Relaxed structures: Fm-3m Au(100) on I-42d AgAlSe2(101)

17 cells of Au(100) on 4 of AgAlSe2(101), with [053] along [010]; the film is strained by +3.5% and −0.3% in the plane and −2.9% along its normal. The learned potential PET-MAD placed the film on the substrate, for up to three pairs of terminations. DFT then relaxed up to 6 Å on each side of the interface, with the rest of the substrate held and the rest of the film rigid, and the same atoms of each slab alone.

The interface (Ag32Al32Au102Se64), relaxed in r2SCAN+rVV10:
230
Lattice="-11.9522 0 0 0 -12.4091 0 0 0 44.8" pbc="T T F"
Se -10.371 -11.88 6.694
Se -4.395 -11.88 6.694
Se -7.383 -5.676 6.694
Se -1.407 -5.676 6.694
Se -10.295 -8.042 7.518
Se -4.319 -8.042 7.518
Se -7.307 -1.838 7.518
Se -1.331 -1.838 7.518
Al -9.337 -10.155 7.802
Al -3.361 -10.155 7.802
Al -6.349 -3.951 7.802
Al -0.373 -3.951 7.802
Al -8.936 -6.265 8.354
Al -2.96 -6.265 8.354
Al -11.924 -0.061 8.354
Al -5.948 -0.061 8.354
Se -7.326 -10.524 8.941
Se -1.349 -10.524 8.941
Se -10.314 -4.319 8.941
Se -4.338 -4.319 8.941
Ag -11.779 -8.43 9.647
Ag -5.803 -8.43 9.647
Ag -8.791 -2.226 9.647
Ag -2.815 -2.226 9.647
Se -7.697 -6.718 10.373
Se -1.721 -6.718 10.373
Se -10.685 -0.514 10.373
Se -4.709 -0.514 10.373
Ag -8.952 -11.005 10.96
Ag -2.976 -11.005 10.96
Ag -11.941 -4.8 10.96
Ag -5.964 -4.8 10.96
Se -10.458 -9.001 11.864
Se -4.482 -9.001 11.864
Se -7.47 -2.797 11.864
Se -1.494 -2.797 11.864
Al -8.964 -7.195 12.327
Al -2.988 -7.195 12.327
Al -5.976 -0.991 12.327
Al 0 -0.991 12.327
Se -7.252 -11.489 12.982
Se -1.276 -11.489 12.982
Se -10.24 -5.284 12.982
Se -4.264 -5.284 12.982
Al -5.976 -9.578 13.637
Al 0 -9.578 13.637
Al -8.964 -3.373 13.637
Al -2.988 -3.373 13.637
Se -7.47 -7.772 14.101
Se -1.494 -7.772 14.101
Se -10.458 -1.567 14.101
Se -4.482 -1.567 14.101
Ag -8.964 -11.961 14.946
Ag -2.988 -11.961 14.946
Ag -5.976 -5.756 14.946
Ag 0 -5.756 14.946
Se -10.676 -10.05 15.601
Se -4.7 -10.05 15.601
Se -7.688 -3.845 15.601
Se -1.712 -3.845 15.601
Ag -8.964 -8.139 16.256
Ag -2.988 -8.139 16.256
Ag -5.976 -1.934 16.256
Ag 0 -1.934 16.256
Se -7.47 -12.328 17.101
Se -1.494 -12.328 17.101
Se -10.458 -6.123 17.101
Se -4.482 -6.123 17.101
Al -5.976 -10.522 17.565
Al 0 -10.522 17.565
Al -8.964 -4.317 17.565
Al -2.988 -4.317 17.565
Se -7.252 -8.611 18.22
Se -1.276 -8.611 18.22
Se -10.24 -2.406 18.22
Se -4.264 -2.406 18.22
Al -5.976 -6.7 18.874
Al 0 -6.7 18.874
Al -8.964 -0.495 18.874
Al -2.988 -0.495 18.874
Se -10.458 -11.098 19.338
Se -4.482 -11.098 19.338
Se -7.47 -4.894 19.338
Se -1.494 -4.894 19.338
Ag -8.964 -9.083 20.184
Ag -2.988 -9.083 20.184
Ag -5.976 -2.878 20.184
Ag 0 -2.878 20.184
Se -10.676 -7.172 20.838
Se -4.7 -7.172 20.838
Se -7.688 -0.967 20.838
Se -1.712 -0.967 20.838
Ag -11.919 -11.531 21.458
Ag -2.919 -5.318 21.541
Ag -5.774 -11.651 21.601
Ag -8.83 -5.356 21.595
Se -7.309 -9.564 22.234
Se -1.47 -9.53 22.262
Se -10.463 -3.371 22.309
Se -4.476 -3.284 22.296
Al -5.912 -7.7 22.832
Al -0.034 -7.684 22.76
Al -9.006 -1.506 22.762
Al -2.949 -1.517 22.801
Se -10.312 -12.024 23.428
Se -1.415 -5.928 23.618
Se -7.175 -5.804 23.641
Se -4.218 -12.082 23.735
Al -8.993 -10.034 23.861
Al -2.843 -10.123 24.129
Al -0.027 -4.003 24.084
Se -10.095 -7.953 24.163
Al -5.905 -3.811 24.154
Se -7.481 -2 24.543
Se -4.312 -8.262 24.566
Se -1.473 -2.151 24.56
Ag -11.726 -0.353 25.605
Se -1.226 -10.457 25.872
Se -8.287 -10.68 26.009
Ag -2.148 -7.105 26.047
Se -10.777 -4.693 26.008
Se -4.554 -3.927 26.106
Ag -3.477 -0.967 26.14
Ag -5.818 -9.525 26.23
Ag -7.928 -6.013 26.174
Ag -9.538 -2.24 26.244
Ag -6.244 -0.113 26.15
Ag -11.256 -8.168 26.383
Au -1.586 -12.23 27.926
Au -4.344 -11.354 28.003
Au -0.299 -6.149 28.032
Au -5.953 -4.934 28.002
Au -11.524 -3.168 28.034
Au -10.005 -9.973 28.123
Au -1.198 -9.03 28.089
Au -3.915 -8.372 28.06
Au -3.061 -5.502 28.118
Au -2.323 -2.604 28.142
Au -5.174 -1.893 28.117
Au -10.649 -0.378 28.12
Au -6.647 -7.677 28.151
Au -9.41 -7.07 28.22
Au -8.624 -4.086 28.193
Au -7.913 -1.18 28.234
Au -7.081 -10.656 28.383
Au -11.863 -10.973 29.997
Au -11.197 -8.142 30.038
Au -2.695 -10.297 30.079
Au -2.016 -7.3 30.076
Au -4.809 -6.579 30.139
Au -7.61 -5.876 30.128
Au -10.472 -5.165 30.101
Au -1.266 -4.378 30.079
Au -4.103 -3.717 30.094
Au -6.863 -3.012 30.144
Au -9.713 -2.282 30.147
Au -0.544 -1.462 30.063
Au -3.339 -0.749 30.067
Au -9.002 -11.731 30.188
Au -5.416 -9.493 30.19
Au -8.321 -8.84 30.206
Au -6.12 -0.119 30.174
Au -1.598 -12.091 32.077
Au -4.402 -11.377 32.122
Au -7.219 -10.65 32.124
Au -10.107 -9.912 32.123
Au -0.942 -9.174 32.083
Au -3.707 -8.414 32.118
Au -6.553 -7.7 32.131
Au -9.391 -6.993 32.087
Au -0.228 -6.272 32.082
Au -3.002 -5.503 32.102
Au -5.841 -4.799 32.131
Au -8.668 -4.086 32.119
Au -11.486 -3.326 32.104
Au -2.32 -2.592 32.102
Au -5.102 -1.898 32.109
Au -7.955 -1.162 32.136
Au -10.78 -0.413 32.1
Au -9.005 -11.732 34.096
Au -11.817 -11.002 34.096
Au -2.678 -10.272 34.096
Au -5.49 -9.542 34.096
Au -8.302 -8.812 34.096
Au -11.114 -8.082 34.096
Au -1.974 -7.352 34.096
Au -4.787 -6.622 34.096
Au -7.599 -5.892 34.096
Au -10.411 -5.162 34.096
Au -1.271 -4.432 34.096
Au -4.084 -3.702 34.096
Au -6.896 -2.972 34.096
Au -9.708 -2.242 34.096
Au -0.568 -1.512 34.096
Au -3.381 -0.783 34.096
Au -6.193 -0.052 34.096
Au -1.627 -12.09 36.109
Au -4.439 -11.36 36.109
Au -7.252 -10.63 36.109
Au -10.064 -9.9 36.109
Au -0.924 -9.17 36.109
Au -3.736 -8.44 36.109
Au -6.548 -7.71 36.109
Au -9.361 -6.981 36.109
Au -0.221 -6.25 36.109
Au -3.033 -5.521 36.109
Au -5.845 -4.791 36.109
Au -8.658 -4.061 36.109
Au -11.47 -3.331 36.109
Au -2.33 -2.601 36.109
Au -5.142 -1.871 36.109
Au -7.955 -1.141 36.109
Au -10.767 -0.411 36.109
Au -9.007 -11.727 38.082
Au -11.82 -10.997 38.082
Au -2.68 -10.268 38.082
Au -5.492 -9.537 38.082
Au -8.304 -8.808 38.082
Au -11.117 -8.078 38.082
Au -1.977 -7.348 38.082
Au -4.789 -6.618 38.082
Au -7.601 -5.888 38.082
Au -10.414 -5.158 38.082
Au -1.274 -4.428 38.082
Au -4.086 -3.698 38.082
Au -6.898 -2.968 38.082
Au -9.71 -2.238 38.082
Au -0.571 -1.508 38.082
Au -3.383 -0.778 38.082
Au -6.195 -0.048 38.082

The strained slab of Fm-3m Au(100) alone (Au102), relaxed in r2SCAN+rVV10:
102
Lattice="-11.9522 0 0 0 -12.4091 0 0 0 23.04" pbc="T T F"
Au -1.624 -12.104 6.535
Au -4.434 -11.376 6.537
Au -7.248 -10.648 6.537
Au -10.057 -9.916 6.534
Au -0.917 -9.188 6.537
Au -3.731 -8.461 6.538
Au -6.545 -7.731 6.539
Au -9.356 -6.996 6.541
Au -0.212 -6.257 6.541
Au -3.024 -5.535 6.539
Au -5.841 -4.801 6.54
Au -8.654 -4.077 6.543
Au -11.465 -3.346 6.534
Au -2.322 -2.61 6.536
Au -5.134 -1.882 6.535
Au -7.947 -1.149 6.534
Au -10.76 -0.419 6.531
Au -9.011 -11.738 8.516
Au -11.822 -11.011 8.516
Au -2.682 -10.279 8.515
Au -5.494 -9.552 8.514
Au -8.306 -8.822 8.516
Au -11.12 -8.089 8.514
Au -1.977 -7.36 8.513
Au -4.791 -6.63 8.511
Au -7.6 -5.903 8.515
Au -10.414 -5.168 8.521
Au -1.276 -4.436 8.514
Au -4.087 -3.708 8.513
Au -6.9 -2.975 8.513
Au -9.712 -2.244 8.508
Au -0.569 -1.517 8.511
Au -3.383 -0.789 8.517
Au -6.196 -0.059 8.517
Au -1.628 -12.1 10.523
Au -4.441 -11.37 10.525
Au -7.252 -10.638 10.525
Au -10.066 -9.909 10.524
Au -0.926 -9.179 10.523
Au -3.737 -8.448 10.523
Au -6.548 -7.718 10.522
Au -9.361 -6.991 10.524
Au -0.223 -6.259 10.525
Au -3.035 -5.53 10.521
Au -5.846 -4.797 10.521
Au -8.657 -4.07 10.525
Au -11.471 -3.338 10.522
Au -2.33 -2.61 10.524
Au -5.144 -1.88 10.523
Au -7.958 -1.151 10.522
Au -10.767 -0.421 10.524
Au -9.011 -11.73 12.524
Au -11.823 -11 12.524
Au -2.683 -10.27 12.524
Au -5.496 -9.54 12.524
Au -8.308 -8.81 12.524
Au -11.12 -8.08 12.524
Au -1.98 -7.35 12.524
Au -4.793 -6.62 12.524
Au -7.605 -5.891 12.524
Au -10.417 -5.16 12.524
Au -1.277 -4.431 12.524
Au -4.089 -3.701 12.524
Au -6.902 -2.971 12.524
Au -9.714 -2.241 12.524
Au -0.574 -1.511 12.524
Au -3.386 -0.781 12.524
Au -6.199 -0.051 12.524
Au -1.633 -12.088 14.536
Au -4.445 -11.358 14.536
Au -7.257 -10.629 14.536
Au -10.07 -9.899 14.536
Au -0.93 -9.169 14.536
Au -3.742 -8.439 14.536
Au -6.554 -7.709 14.536
Au -9.367 -6.979 14.536
Au -0.227 -6.249 14.536
Au -3.039 -5.519 14.536
Au -5.851 -4.789 14.536
Au -8.664 -4.059 14.536
Au -11.476 -3.329 14.536
Au -2.336 -2.599 14.536
Au -5.148 -1.869 14.536
Au -7.96 -1.139 14.536
Au -10.773 -0.409 14.536
Au -9.013 -11.726 16.509
Au -11.825 -10.996 16.509
Au -2.686 -10.266 16.509
Au -5.498 -9.536 16.509
Au -8.31 -8.806 16.509
Au -11.123 -8.076 16.509
Au -1.982 -7.346 16.509
Au -4.795 -6.616 16.509
Au -7.607 -5.886 16.509
Au -10.419 -5.156 16.509
Au -1.279 -4.426 16.509
Au -4.092 -3.696 16.509
Au -6.904 -2.966 16.509
Au -9.716 -2.236 16.509
Au -0.576 -1.506 16.509
Au -3.389 -0.777 16.509
Au -6.201 -0.047 16.509

The interface (Ag32Al32Au102Se64), relaxed in r2SCAN+rVV10:
230
Lattice="-11.9522 0 0 0 -12.4091 0 0 0 44.8" pbc="T T F"
Se -8.084 -9.492 6.67
Se -2.108 -9.492 6.67
Se -11.072 -3.287 6.67
Se -5.096 -3.287 6.67
Ag -6.217 -10.971 7.265
Ag -0.241 -10.971 7.265
Ag -9.205 -4.767 7.265
Ag -3.229 -4.767 7.265
Ag -6.31 -8.212 8.043
Ag -0.334 -8.212 8.043
Ag -9.298 -2.007 8.043
Ag -3.322 -2.007 8.043
Se -10.321 -11.982 8.53
Se -4.345 -11.982 8.53
Se -7.333 -5.778 8.53
Se -1.357 -5.778 8.53
Al -8.883 -10.029 8.814
Al -2.907 -10.029 8.814
Al -11.871 -3.825 8.814
Al -5.895 -3.825 8.814
Se -10.216 -8.164 9.593
Se -4.24 -8.164 9.593
Se -7.228 -1.959 9.593
Se -1.252 -1.959 9.593
Al -8.963 -6.222 10.237
Al -2.987 -6.222 10.237
Al -5.976 -0.018 10.237
Al 0.001 -0.018 10.237
Se -7.478 -10.632 10.692
Se -1.502 -10.632 10.692
Se -10.466 -4.427 10.692
Se -4.49 -4.427 10.692
Ag -5.976 -8.634 11.538
Ag 0 -8.634 11.538
Ag -8.964 -2.43 11.538
Ag -2.988 -2.43 11.538
Se -7.688 -6.723 12.193
Se -1.712 -6.723 12.193
Se -10.676 -0.519 12.193
Se -4.7 -0.519 12.193
Ag -8.964 -11.017 12.847
Ag -2.988 -11.017 12.847
Ag -5.976 -4.812 12.847
Ag 0 -4.812 12.847
Se -10.458 -9.001 13.693
Se -4.482 -9.001 13.693
Se -7.47 -2.797 13.693
Se -1.494 -2.797 13.693
Al -8.964 -7.195 14.157
Al -2.988 -7.195 14.157
Al -5.976 -0.991 14.157
Al 0 -0.991 14.157
Se -7.252 -11.489 14.811
Se -1.276 -11.489 14.811
Se -10.24 -5.284 14.811
Se -4.264 -5.284 14.811
Al -5.976 -9.578 15.466
Al 0 -9.578 15.466
Al -8.964 -3.373 15.466
Al -2.988 -3.373 15.466
Se -7.47 -7.772 15.93
Se -1.494 -7.772 15.93
Se -10.458 -1.567 15.93
Se -4.482 -1.567 15.93
Ag -8.964 -11.961 16.775
Ag -2.988 -11.961 16.775
Ag -5.976 -5.756 16.775
Ag 0 -5.756 16.775
Se -10.676 -10.05 17.43
Se -4.7 -10.05 17.43
Se -7.688 -3.845 17.43
Se -1.712 -3.845 17.43
Ag -8.964 -8.139 18.085
Ag -2.988 -8.139 18.085
Ag -5.976 -1.934 18.085
Ag 0 -1.934 18.085
Se -7.47 -12.328 18.93
Se -1.494 -12.328 18.93
Se -10.458 -6.123 18.93
Se -4.482 -6.123 18.93
Al -5.976 -10.522 19.394
Al 0 -10.522 19.394
Al -8.964 -4.317 19.394
Al -2.988 -4.317 19.394
Se -7.252 -8.611 20.049
Se -1.276 -8.611 20.049
Se -10.24 -2.406 20.049
Se -4.264 -2.406 20.049
Al -5.976 -6.7 20.703
Al 0 -6.7 20.703
Al -8.964 -0.495 20.703
Al -2.988 -0.495 20.703
Se -10.458 -11.098 21.167
Se -4.482 -11.098 21.167
Se -7.47 -4.894 21.167
Se -1.494 -4.894 21.167
Ag -8.969 -9.074 22.029
Ag -2.95 -9.122 22.046
Ag -11.893 -2.898 22.092
Ag -5.943 -2.889 22.084
Se -4.675 -7.201 22.632
Se -10.645 -7.114 22.628
Se -1.732 -1.004 22.628
Se -7.684 -0.95 22.654
Ag -11.857 -11.614 23.337
Ag -2.955 -5.268 23.318
Ag -5.855 -11.569 23.389
Ag -8.695 -5.428 23.453
Se -1.354 -9.515 24.115
Se -10.23 -3.377 24.104
Se -7.466 -9.587 24.152
Se -4.489 -3.367 24.287
Al -6.009 -7.733 24.533
Al -0.07 -7.54 24.532
Al -2.99 -1.55 24.605
Al -8.958 -1.425 24.642
Se -1.279 -5.667 25.337
Se -4.214 -12.042 25.386
Se -10.327 -12.019 25.451
Se -7.028 -5.817 25.484
Al -2.742 -10.198 25.942
Se -1.003 -1.805 25.869
Al -8.986 -10.069 25.962
Al -11.681 -3.862 25.957
Se -4.301 -8.364 26.114
Se -10.266 -7.959 26.091
Se -7.093 -1.613 26.116
Al -5.272 -4.266 26.425
Au -10.046 -3.849 27.933
Au -3.54 -5.34 28.046
Au -7.214 -3.337 27.98
Au -7.672 -0.053 28.037
Au -4.723 -12.09 28.071
Au -1.943 -11.09 28.094
Au -6.309 -6.131 28.144
Au -4.281 -2.578 28.137
Au -10.551 -0.929 28.073
Au -5.671 -9.133 28.151
Au -2.636 -8.274 28.209
Au -11.884 -7.679 28.167
Au -9.08 -6.699 28.174
Au -0.733 -4.779 28.156
Au -1.626 -1.583 28.248
Au -11.145 -10.507 28.274
Au -8.361 -9.761 28.28
Au -8.803 -2.076 30.001
Au -6.553 -10.912 30.142
Au -3.829 -10.153 30.136
Au -4.554 -7.198 30.105
Au -1.752 -6.472 30.124
Au -8.135 -4.919 30.082
Au -11.602 -2.77 30.084
Au -5.991 -1.371 30.064
Au -0.35 -12.326 30.171
Au -9.422 -11.658 30.18
Au -1 -9.37 30.226
Au -10.127 -8.621 30.228
Au -7.343 -7.896 30.158
Au -10.889 -5.733 30.158
Au -5.328 -4.296 30.16
Au -2.437 -3.567 30.153
Au -3.199 -0.622 30.227
Au -11.202 -10.499 32.136
Au -8.381 -9.775 32.14
Au -5.602 -9.023 32.128
Au -2.822 -8.278 32.125
Au -9.097 -6.791 32.142
Au -3.495 -5.381 32.128
Au -0.679 -4.64 32.123
Au -9.844 -3.889 32.122
Au -7.059 -3.153 32.096
Au -4.238 -2.497 32.128
Au -10.521 -1.021 32.149
Au -7.695 -0.29 32.126
Au -4.898 -11.959 32.188
Au -2.077 -11.198 32.162
Au -11.934 -7.54 32.178
Au -6.309 -6.088 32.152
Au -1.399 -1.742 32.155
Au -0.333 -12.309 34.127
Au -9.473 -11.579 34.127
Au -6.66 -10.849 34.127
Au -3.848 -10.119 34.127
Au -1.036 -9.389 34.127
Au -10.176 -8.659 34.127
Au -7.363 -7.93 34.127
Au -4.551 -7.2 34.127
Au -1.739 -6.47 34.127
Au -10.879 -5.74 34.127
Au -8.066 -5.01 34.127
Au -5.254 -4.28 34.127
Au -2.442 -3.55 34.127
Au -11.582 -2.82 34.127
Au -8.77 -2.09 34.127
Au -5.957 -1.36 34.127
Au -3.145 -0.63 34.127
Au -4.907 -11.951 36.139
Au -2.094 -11.221 36.139
Au -11.235 -10.491 36.139
Au -8.422 -9.761 36.139
Au -5.61 -9.031 36.139
Au -2.798 -8.301 36.139
Au -11.938 -7.571 36.139
Au -9.125 -6.841 36.139
Au -6.313 -6.111 36.139
Au -3.501 -5.381 36.139
Au -0.688 -4.651 36.139
Au -9.828 -3.921 36.139
Au -7.016 -3.191 36.139
Au -4.204 -2.462 36.139
Au -1.391 -1.732 36.139
Au -10.531 -1.002 36.139
Au -7.719 -0.272 36.139
Au -0.335 -12.313 38.112
Au -9.475 -11.584 38.112
Au -6.663 -10.854 38.112
Au -3.85 -10.124 38.112
Au -1.038 -9.394 38.112
Au -10.178 -8.664 38.112
Au -7.366 -7.934 38.112
Au -4.553 -7.204 38.112
Au -1.741 -6.474 38.112
Au -10.881 -5.744 38.112
Au -8.069 -5.014 38.112
Au -5.256 -4.284 38.112
Au -2.444 -3.554 38.112
Au -11.584 -2.824 38.112
Au -8.772 -2.094 38.112
Au -5.96 -1.364 38.112
Au -3.147 -0.634 38.112
